Relaxed structures from a DFT study of these cases:
- Ti on In's site near the interface of amorphous Al2O3 on amorphous In3GaZn2O8
- Ti on In's site with added H near the interface of amorphous Al2O3 on amorphous In3GaZn2O8

They can include metastable forms and reference structures, such as a clean host or a free molecule. Learned potentials proposed many of the starting structures, and made any amorphous part.

A periodic cell (Al52Ga10HIn29O158TiZn20, charge +2), relaxed in HSE06:
271
Lattice="11 0 0 0 11 0 0 0 26.1985" pbc="T T T"
O 0.33 10.054 0.217
O 7.538 9.466 0.259
In 8.252 3.522 0.405
O 5.539 7.17 0.61
In 2.587 3.76 0.657
Zn 6.919 0.223 0.81
Zn 3.601 0.342 0.776
O 9.24 5.172 1.037
Ga 5.744 5.293 1.05
In 3.477 7.466 1.102
In 9.384 9.095 1.082
O 6.001 3.203 1.153
O 1.324 7.708 1.154
O 3.873 5.223 1.426
In 0.099 6.016 1.416
Zn 0.069 2.443 1.608
O 9.202 2.259 1.718
O 3.274 9.675 1.754
O 3.308 2.045 1.925
Zn 1.337 9.702 1.952
O 1.056 3.994 2.291
O 9.45 7.502 2.419
O 5.851 0.135 2.451
O 0.869 0.807 2.557
O 8.853 10.507 2.586
Zn 8.458 5.743 2.721
In 5.357 2.142 2.781
O 6.518 5.664 2.776
O 3.935 7.271 3.162
Zn 4.124 5.18 3.418
Ga 10.335 0.117 3.467
Ga 2.342 1.545 3.467
Zn 8.886 2.731 3.538
O 0.562 6.517 3.632
O 0.24 9.457 3.635
In 4.273 9.46 3.576
O 7.169 1.987 3.946
O 9.434 4.514 4.036
Ga 10.198 7.752 4.117
In 7.261 10.711 4.14
O 4.707 3.506 4.213
O 6.132 8.946 4.234
O 3.496 0.347 4.302
In 0.636 4.455 4.324
Zn 2.315 7.111 4.269
O 10.045 1.482 4.617
In 6.408 6.911 4.584
O 2.661 5.284 4.846
O 1.766 2.58 4.888
O 8.526 7.148 5.018
O 2.937 8.697 5.229
Zn 1.183 9.503 5.364
In 6.332 2.903 5.612
O 8.768 10.191 5.638
O 6.841 5.004 5.724
O 10.821 8.13 5.911
O 6.32 0.534 5.961
Zn 4.31 0.552 6.03
In 3.14 3.84 6.144
In 8.946 5.029 6.052
O 0.081 4.859 6.315
O 5.197 6.962 6.31
In 9.166 1.071 6.474
Zn 1.177 1.58 6.521
O 4.552 2.422 6.655
O 8.133 2.964 6.771
In 8.843 8.419 6.821
O 1.228 10.649 6.866
Zn 0.364 6.59 7.058
In 3.857 8.245 7.093
Zn 5.838 5.471 7.353
O 10.636 1.913 7.572
O 4.34 10.302 7.594
O 2.139 2.852 7.731
O 9.327 6.464 7.659
O 1.765 7.771 7.893
In 6.449 10.805 7.931
O 7.175 8.817 8.028
O 4.171 4.744 8.183
Ga 0.908 9.47 8.2
O 8.341 0.58 8.39
In 4.013 2.615 8.723
O 10.17 9.199 8.839
In 7.781 2.784 8.85
O 5.942 1.702 8.953
O 6.807 4.868 9.003
In 0.401 3.055 9.068
O 4.337 8.03 9.195
Zn 8.643 5.607 9.253
O 9.463 3.857 9.676
In 3.915 10.148 9.72
Zn 2.269 7.558 9.849
In 6.492 8.111 9.835
O 1.818 9.72 9.806
O 3.282 1.127 10.021
In 9.327 0.08 10.117
In 4.813 5.269 10.122
O 10.85 1.405 10.419
O 1.854 3.782 10.381
O 8.447 7.203 10.435
Ga 10.114 8.055 10.355
O 5.958 10.098 10.36
O 0.522 6.937 10.641
Zn 1.497 0.488 10.651
O 4.662 3.31 10.808
O 7.989 1.671 10.87
Zn 5.998 1.763 10.942
O 3.241 6.457 11.196
O 5.866 6.645 11.298
O 9.833 9.529 11.528
Ga 2.978 2.767 11.558
In 9.313 2.934 11.789
In 1.443 5.342 11.845
O 3.57 9.316 11.946
Zn 7.787 6.38 12.171
O 2.109 1.296 12.337
O 10.88 4.007 12.407
Ti 4.359 7.623 12.351
Zn 5.563 10.31 12.357
O 7.905 4.481 12.553
O 5.367 1.148 12.655
O 2.929 4.108 12.83
O 5.905 8.537 12.918
H 5.489 3.774 13.041
Ga 9.877 8.972 13.301
O 10.027 1.458 13.358
O 8.539 7.681 13.469
Ga 0.846 1.459 13.63
In 2.373 9.499 13.616
O 0.599 8.364 13.722
O 3.595 7.403 13.903
O 5.616 3.697 13.998
O 0.905 5.676 13.99
Al 10.984 4.212 14.134
Ga 6.031 1.634 14.278
Al 7.637 4.14 14.258
Zn 3.691 4.332 14.488
O 7.695 2.384 14.561
In 7.065 8.654 14.635
O 1.318 10.961 14.595
O 0.977 2.902 14.758
O 9.415 9.93 14.832
O 6.45 10.676 14.754
O 9.429 4.515 14.915
Al 0.7 7.075 14.949
In 9.177 1.065 15.267
O 7.227 5.584 15.316
O 3.035 9.306 15.601
O 10.148 7.238 15.817
O 4.052 5.737 15.894
Al 8.926 5.933 15.905
Al 3.655 7.592 15.865
O 5.618 7.665 15.944
O 5.28 1.574 16.019
O 1.929 6.867 16.157
O 3.027 3.523 16.297
Al 9.748 8.953 16.314
Al 1.848 10.492 16.286
Al 5.766 5.839 16.395
Al 6.209 0.098 16.468
Al 1.218 2.633 16.542
O 8.046 8.488 16.606
O 10.396 2.083 16.7
Al 2.34 5.191 16.724
O 7.912 0.382 16.884
O 2.062 1.128 16.88
O 0.29 9.684 16.926
Al 4.542 2.858 17.017
O 0.647 4.328 17.021
O 5.746 4.165 17.201
O 5.484 9.804 17.395
Al 9.787 3.574 17.453
O 8.882 5.135 17.471
Al 6.531 8.243 17.509
O 3.831 7.735 17.849
O 8.055 2.882 17.879
O 6.629 6.393 17.949
Al 7.271 4.454 18.112
O 2.597 10.222 18.15
Al 7.941 1.24 18.423
Al 4.088 9.376 18.375
O 4.182 2.043 18.499
O 2.532 5.311 18.462
Al 2.525 1.117 18.729
Al 0.828 9.615 18.672
O 1.424 2.588 18.778
Al 2.704 6.963 18.979
O 6.445 0.605 19.137
Al 1.104 4.381 19.13
O 10.214 3.507 19.218
O 1.325 8.003 19.167
O 6.8 8.527 19.253
O 10.154 9.108 19.279
O 9.353 0.899 19.418
O 0.828 0.22 19.536
O 0.027 5.765 19.454
Al 10.904 1.858 19.56
Al 7.203 6.798 19.709
O 7.502 4.771 19.862
Al 10.657 7.45 19.924
Al 5.061 1.547 19.997
Al 9.428 5.059 19.995
O 8.917 6.826 20.034
O 4.512 9.358 20.145
Al 6.359 9.982 20.31
Al 9.472 10.353 20.285
O 3.34 0.86 20.405
O 3.426 6.784 20.567
O 1.831 4.322 20.914
O 5.917 6.393 20.88
O 5.911 2.844 20.978
O 7.956 10.221 21.066
O 0.466 1.907 21.276
Al 6.111 4.644 21.35
Al 4.818 7.766 21.324
O 5.563 0.376 21.382
Al 0.959 0.194 21.479
O 2.061 9.818 21.548
Al 3.778 10.47 21.501
O 0.137 7.436 21.634
O 9.827 4.649 21.657
Al 2.931 5.508 21.669
O 10.412 10.416 21.742
O 6.156 8.807 21.955
Al 1.365 3.108 22.111
O 4.345 4.577 22.225
Al 6.502 1.686 22.324
Al 1.678 8.165 22.405
Al 0.094 5.771 22.549
O 3.609 8.295 22.588
O 8.157 2.307 22.709
Al 7.535 9.593 22.663
O 7.163 4.864 22.843
O 1.871 6.318 22.818
O 2.747 2.421 23.025
Al 8.803 4.113 23.001
O 0.626 4.061 23.345
O 3.966 10.927 23.296
O 1.006 0.418 23.431
Al 10.43 10.006 23.44
Al 4.129 3.399 23.533
O 8.954 8.913 23.474
O 7.002 0.095 23.56
O 5.568 2.383 23.699
O 9.789 5.896 23.779
Al 2.633 0.861 23.889
O 0.716 8.808 23.87
O 4.981 6.456 24.063
Al 6.521 5.773 24.244
Al 4.111 7.917 24.221
Al 8.545 1.528 24.277
Al 9.215 7.392 24.423
Al 5.392 10.814 24.351
O 9.82 0.328 24.569
O 9.334 3.362 24.617
O 7.52 7.128 24.841
O 5.354 9.109 24.816
Al 0.068 3.83 24.975
O 4 3.388 25.313
Al 0.517 0.59 25.369
O 2.787 8.045 25.357
O 2.332 0.595 25.559
Al 5.678 2.584 25.601
O 6.578 4.628 25.592
Al 0.986 8.402 25.631
O 7.448 1.794 25.659
O 5.178 0.762 25.842
O 10.228 7.772 25.808
Al 6.512 8.217 25.821
O 0.448 2.312 25.857
O 1.01 4.923 25.988

A periodic cell (Al52Ga10HIn29O158TiZn20, charge +1, net moment 1 μB), relaxed in HSE06:
271
Lattice="11 0 0 0 11 0 0 0 26.1985" pbc="T T T"
O 7.545 9.472 0.243
O 0.339 10.057 0.205
In 8.238 3.532 0.414
O 5.529 7.173 0.586
In 2.588 3.757 0.66
Zn 6.949 0.233 0.817
Zn 3.612 0.343 0.783
O 9.244 5.18 1.019
Ga 5.741 5.298 1.045
O 6.002 3.202 1.14
In 3.47 7.469 1.101
O 1.319 7.709 1.143
In 9.389 9.095 1.081
O 3.872 5.226 1.415
In 0.107 6.008 1.428
Zn 0.065 2.437 1.613
O 9.196 2.266 1.711
O 3.275 9.672 1.746
O 3.303 2.047 1.915
Zn 1.338 9.711 1.953
O 1.053 3.991 2.283
O 5.855 0.144 2.429
O 9.454 7.5 2.407
O 0.868 0.805 2.555
O 8.851 10.521 2.561
Zn 8.464 5.745 2.717
In 5.357 2.144 2.777
O 6.525 5.669 2.752
O 3.925 7.268 3.154
Zn 4.123 5.186 3.419
Ga 10.327 0.112 3.473
Ga 2.341 1.551 3.468
Zn 8.883 2.733 3.539
O 0.561 6.51 3.617
O 0.234 9.454 3.623
In 4.262 9.454 3.583
O 7.168 1.989 3.94
O 9.436 4.517 4.025
Ga 10.196 7.745 4.112
In 7.253 10.715 4.136
O 4.716 3.514 4.192
O 6.135 8.942 4.199
O 3.504 0.354 4.285
In 0.638 4.446 4.326
Zn 2.31 7.109 4.277
O 10.051 1.493 4.606
In 6.41 6.91 4.58
O 2.656 5.282 4.837
O 1.771 2.585 4.888
O 8.527 7.147 5.002
O 2.928 8.704 5.217
Zn 1.171 9.502 5.365
In 6.322 2.911 5.607
O 8.783 10.196 5.605
O 6.837 5.013 5.715
O 10.822 8.121 5.899
O 6.31 0.531 5.95
Zn 4.3 0.561 6.028
In 8.945 5.022 6.051
In 3.129 3.878 6.184
O 0.084 4.857 6.312
O 5.174 6.962 6.289
In 9.165 1.075 6.466
Zn 1.183 1.582 6.521
O 4.539 2.431 6.642
O 8.13 2.97 6.757
In 8.844 8.424 6.811
O 1.214 10.649 6.864
Zn 0.355 6.588 7.071
In 3.844 8.247 7.095
Zn 5.838 5.492 7.35
O 10.635 1.921 7.56
O 9.324 6.463 7.65
O 4.323 10.308 7.589
O 2.133 2.849 7.741
O 1.756 7.771 7.895
In 6.441 10.806 7.927
O 7.164 8.815 8.001
O 4.162 4.745 8.168
Ga 0.9 9.47 8.204
O 8.335 0.591 8.379
In 4.013 2.614 8.722
In 7.774 2.785 8.841
O 10.16 9.19 8.839
O 5.931 1.7 8.951
O 6.799 4.875 8.999
In 0.392 3.058 9.067
Zn 8.638 5.612 9.248
O 4.323 8.027 9.2
O 9.457 3.861 9.675
In 3.904 10.159 9.715
In 6.492 8.105 9.82
O 1.809 9.728 9.81
Zn 2.277 7.558 9.854
O 3.266 1.145 10.04
In 9.302 0.069 10.121
In 4.821 5.277 10.116
O 5.954 10.098 10.349
O 10.823 1.414 10.426
O 1.849 3.776 10.387
O 8.454 7.194 10.445
Ga 10.122 8.048 10.36
Zn 1.468 0.486 10.655
O 0.536 6.934 10.652
O 4.665 3.318 10.812
O 7.976 1.674 10.875
Zn 5.997 1.783 10.949
O 3.249 6.452 11.214
O 5.869 6.641 11.329
Ga 2.977 2.745 11.546
O 9.854 9.518 11.543
In 9.32 2.934 11.771
In 1.45 5.332 11.845
O 3.569 9.308 11.951
Zn 7.784 6.373 12.171
O 2.099 1.277 12.345
Zn 5.556 10.311 12.323
O 10.876 4.012 12.418
Ti 4.366 7.616 12.36
O 7.916 4.474 12.571
O 5.364 1.145 12.664
O 2.915 4.077 12.837
O 5.901 8.552 12.933
H 5.503 3.775 13.048
Ga 9.882 8.953 13.306
O 10.023 1.462 13.372
O 8.543 7.662 13.493
Ga 0.842 1.454 13.634
In 2.371 9.506 13.613
O 0.605 8.358 13.747
O 3.602 7.395 13.918
O 5.622 3.697 14.006
O 0.916 5.662 14.017
Al 10.984 4.205 14.141
Ga 6.035 1.622 14.283
Al 7.642 4.131 14.27
Zn 3.696 4.329 14.479
O 7.692 2.38 14.592
In 7.069 8.659 14.633
O 1.311 10.959 14.608
O 0.972 2.894 14.77
O 9.418 9.921 14.838
O 6.468 10.681 14.773
O 9.436 4.504 14.945
Al 0.709 7.067 14.963
In 9.18 1.056 15.271
O 7.231 5.571 15.334
O 3.036 9.306 15.607
O 10.158 7.231 15.837
O 4.054 5.728 15.897
Al 8.928 5.933 15.914
Al 3.659 7.59 15.857
O 5.621 7.66 15.95
O 5.284 1.57 16.032
O 1.937 6.866 16.175
O 3.028 3.516 16.303
Al 9.752 8.946 16.316
Al 1.847 10.488 16.289
Al 5.767 5.835 16.398
Al 6.219 0.099 16.482
Al 1.22 2.627 16.546
O 8.052 8.479 16.614
O 10.4 2.075 16.716
Al 2.351 5.186 16.724
O 7.924 0.374 16.9
O 2.064 1.122 16.891
O 0.291 9.681 16.936
Al 4.542 2.853 17.022
O 0.654 4.323 17.038
O 5.742 4.163 17.214
Al 9.789 3.574 17.448
O 5.489 9.802 17.4
O 8.887 5.139 17.487
Al 6.533 8.239 17.508
O 8.056 2.883 17.88
O 3.839 7.731 17.855
O 6.63 6.388 17.955
Al 7.271 4.454 18.114
O 2.599 10.218 18.161
Al 7.946 1.243 18.429
Al 4.091 9.373 18.375
O 4.182 2.041 18.508
O 2.54 5.307 18.465
Al 2.526 1.114 18.736
Al 0.832 9.614 18.678
O 1.429 2.586 18.789
Al 2.707 6.961 18.977
O 6.447 0.607 19.137
Al 1.103 4.381 19.12
O 10.216 3.507 19.217
O 1.327 8 19.169
O 6.802 8.525 19.254
O 10.158 9.108 19.288
O 9.354 0.904 19.429
O 0.827 0.221 19.541
O 0.029 5.766 19.451
Al 10.906 1.86 19.561
Al 7.204 6.797 19.709
O 7.503 4.767 19.866
Al 10.659 7.449 19.924
Al 5.062 1.543 20.002
Al 9.43 5.058 19.988
O 8.918 6.825 20.034
O 4.514 9.356 20.145
Al 6.359 9.979 20.309
Al 9.475 10.355 20.29
O 3.339 0.857 20.412
O 3.427 6.785 20.568
O 1.826 4.326 20.915
O 5.917 6.389 20.877
O 5.917 2.838 20.98
O 7.957 10.22 21.064
O 0.464 1.91 21.279
Al 6.115 4.639 21.346
Al 4.821 7.762 21.327
O 5.565 0.371 21.379
Al 0.961 0.197 21.483
O 2.055 9.815 21.541
Al 3.776 10.461 21.504
O 0.138 7.434 21.633
O 9.831 4.649 21.651
Al 2.931 5.507 21.667
O 10.411 10.422 21.747
O 6.16 8.801 21.951
Al 1.362 3.112 22.111
O 4.346 4.572 22.215
Al 6.51 1.677 22.328
Al 1.678 8.167 22.403
Al 0.096 5.772 22.546
O 3.61 8.309 22.583
O 8.162 2.311 22.708
Al 7.533 9.596 22.662
O 7.165 4.867 22.839
O 1.874 6.321 22.816
O 2.747 2.427 23.022
Al 8.807 4.126 23
O 0.625 4.066 23.346
O 3.965 10.93 23.293
O 1.014 0.421 23.428
Al 10.428 10.009 23.443
O 6.994 0.094 23.549
Al 4.133 3.4 23.529
O 8.954 8.918 23.469
O 5.57 2.385 23.693
O 9.78 5.9 23.767
Al 2.639 0.869 23.89
O 0.717 8.812 23.864
O 4.981 6.462 24.027
Al 6.517 5.78 24.236
Al 4.111 7.92 24.217
Al 8.569 1.558 24.282
Al 9.211 7.395 24.419
Al 5.392 10.816 24.35
O 9.827 0.337 24.565
O 9.338 3.369 24.613
O 7.515 7.135 24.831
O 5.355 9.111 24.807
Al 0.071 3.833 24.981
O 4.001 3.389 25.306
O 2.785 8.045 25.347
Al 0.526 0.592 25.371
O 2.34 0.605 25.559
O 7.454 1.799 25.649
Al 5.677 2.58 25.596
O 6.574 4.637 25.583
Al 0.985 8.404 25.628
O 5.179 0.765 25.834
O 10.225 7.783 25.794
Al 6.513 8.226 25.818
O 0.445 2.312 25.855
O 1.016 4.928 25.984
